Relaxed structures: Al0.0625Ga0.9375N/In0.1875Al0.5Ga0.3125N on GaN(0001)

Each layer is strained to the substrate's lattice, and an alloy is one quasirandom cell.

A superlattice of the two layers (Al16Ga28In4N48), relaxed in r2SCAN:
96
Lattice="6.364 0 0 -3.182 5.5114 0 0 0 31.1453" pbc="T T T"
N 1.556 0.924 0.646
N 4.816 0.925 0.569
N 3.187 3.668 0.557
N 0.002 3.622 0.809
Ga 3.195 1.828 1.234
Al -0.006 1.804 1.288
Ga -1.611 4.586 1.299
Ga 1.617 4.595 1.281
N -0.001 1.807 3.186
N 3.189 1.826 3.207
N -1.6 4.582 3.247
N 1.606 4.586 3.236
Ga 0.004 3.652 3.841
Ga 1.593 0.912 3.863
Ga 4.777 0.909 3.871
Ga 3.184 3.656 3.882
N 1.597 0.913 5.823
N 4.776 0.912 5.828
N 0.005 3.663 5.81
N 3.185 3.663 5.838
Ga 0.005 1.831 6.465
Ga 3.185 1.827 6.477
Ga -1.582 4.585 6.462
Ga 1.59 4.584 6.467
N 0.004 1.834 8.42
N 3.185 1.831 8.436
N -1.584 4.591 8.425
N 1.591 4.591 8.428
Ga 1.59 0.916 9.074
Ga 4.781 0.917 9.073
Ga 0.003 3.668 9.073
Ga 3.186 3.674 9.062
N 1.557 0.939 11.038
N 4.813 0.94 11.037
N 0.002 3.635 11.037
N 3.185 3.679 11.015
Ga 3.185 1.839 11.646
Al 0.002 1.841 11.653
Ga -1.586 4.594 11.66
Ga 1.591 4.595 11.655
N 0.001 1.847 13.557
N 3.185 1.844 13.597
N -1.587 4.597 13.617
N 1.591 4.598 13.611
Ga 1.592 0.933 14.233
Ga 4.777 0.93 14.238
Ga 3.18 3.675 14.247
Ga 0.005 3.674 14.258
N 1.598 0.937 16.192
N 4.768 0.931 16.2
N 0.006 3.684 16.238
N 3.178 3.676 16.205
Al 0.003 1.826 16.768
Al 3.182 1.846 16.794
Al -1.607 4.616 16.755
Al 1.612 4.616 16.79
N -0.03 1.72 18.634
N -1.718 4.647 18.618
N 3.209 1.863 18.711
N 1.711 4.677 18.688
Ga 1.575 0.918 19.345
Al 4.784 0.941 19.318
Al 3.199 3.694 19.303
In -0.021 3.682 19.354
N 4.816 1.056 21.226
N 3.32 3.666 21.199
N 1.549 0.898 21.343
N -0.129 3.622 21.466
Ga 3.181 1.866 21.901
Al -0.001 1.846 21.969
Al -1.61 4.595 21.995
In 1.624 4.607 22.006
N 0.079 1.882 23.865
N 3.076 1.905 23.865
N -1.615 4.594 23.937
N 1.583 4.495 24.112
Ga 1.582 0.931 24.603
In 4.752 0.969 24.689
Ga -0.029 3.654 24.651
Ga 3.184 3.656 24.671
N 1.595 0.919 26.61
N 3.185 3.646 26.646
N -0.014 3.656 26.666
N 4.758 0.92 26.802
Al -1.611 4.594 27.213
Al 1.603 4.578 27.245
Al 0.007 1.813 27.256
Al 3.167 1.833 27.29
N -0.02 1.705 29.121
N -1.72 4.622 29.095
N 1.71 4.641 29.135
N 3.207 1.849 29.202
Ga 1.581 0.902 29.82
Al 4.788 0.899 29.778
In -0.008 3.668 29.838
Al 3.18 3.677 29.788

A superlattice of the two layers (Al13Ga30In5N48), relaxed in r2SCAN:
96
Lattice="6.364 0 0 -3.182 5.5114 0 0 0 31.1453" pbc="T T T"
N -0.012 1.81 0.572
N 3.186 1.832 0.591
N -1.613 4.584 0.578
N 1.591 4.585 0.796
Ga 1.586 0.909 1.236
Ga 4.769 0.931 1.3
Ga -0.032 3.648 1.262
Ga 3.197 3.653 1.302
N 1.589 0.913 3.202
N 4.768 0.926 3.242
N -0.017 3.66 3.218
N 3.19 3.66 3.246
Ga 1.582 4.585 3.841
Ga 0.002 1.831 3.863
Ga 3.174 1.827 3.877
Ga -1.591 4.592 3.868
N 0.002 1.834 5.809
N 3.177 1.83 5.825
N -1.589 4.595 5.819
N 1.585 4.591 5.802
Ga 4.776 0.915 6.449
Ga 3.178 3.675 6.439
Ga 1.585 0.917 6.464
Ga 0 3.669 6.451
N 1.554 0.939 8.417
N 4.81 0.939 8.406
N 0 3.634 8.407
N 3.181 3.678 8.386
Al -0.001 1.84 9.022
Ga 3.184 1.838 9.014
Ga -1.589 4.592 9.025
Ga 1.588 4.594 9.022
N -0.001 1.845 10.918
N 3.185 1.843 10.958
N -1.589 4.594 10.976
N 1.589 4.596 10.97
Ga 1.591 0.931 11.581
Ga 4.775 0.927 11.588
Ga 0.004 3.673 11.61
Ga 3.179 3.674 11.598
N 1.601 0.936 13.527
N 4.767 0.929 13.537
N 3.177 3.673 13.543
N 0.008 3.682 13.576
Ga 0.003 1.824 14.17
Ga 3.183 1.843 14.204
Ga -1.606 4.615 14.158
Ga 1.61 4.614 14.199
N -0.029 1.714 16.098
N -1.72 4.646 16.081
N 3.21 1.861 16.184
N 1.713 4.676 16.161
Ga 1.577 0.916 16.796
Al 4.784 0.94 16.771
In -0.021 3.678 16.796
Al 3.199 3.69 16.755
N 3.325 3.665 18.641
N 4.82 1.058 18.669
N 1.552 0.897 18.783
N -0.126 3.621 18.904
Ga 3.184 1.866 19.337
Al 0.003 1.847 19.404
Al -1.606 4.594 19.428
In 1.627 4.607 19.433
N 0.083 1.883 21.29
N 3.081 1.906 21.289
N -1.611 4.593 21.359
N 1.588 4.495 21.532
Ga 1.587 0.93 22.014
In 4.756 0.968 22.103
Ga -0.023 3.655 22.066
Ga 3.189 3.657 22.087
N 1.602 0.92 24.003
N 3.192 3.648 24.051
N -0.005 3.658 24.069
N 4.765 0.92 24.211
Al 0.02 1.815 24.646
Al -1.602 4.599 24.602
Al 3.168 1.833 24.681
Al 1.611 4.578 24.653
N 0 1.708 26.5
N -1.71 4.634 26.469
N 1.719 4.643 26.544
N 3.203 1.85 26.579
Al 4.795 0.922 27.138
Ga 1.588 0.901 27.217
In -0.014 3.666 27.215
Al 3.207 3.675 27.161
N 4.827 1.044 29.037
N 3.33 3.645 29.049
N 1.563 0.889 29.204
N -0.111 3.603 29.321
Al -0.008 1.82 29.813
Ga 3.211 1.842 29.753
Al -1.599 4.581 29.822
In 1.639 4.613 29.835
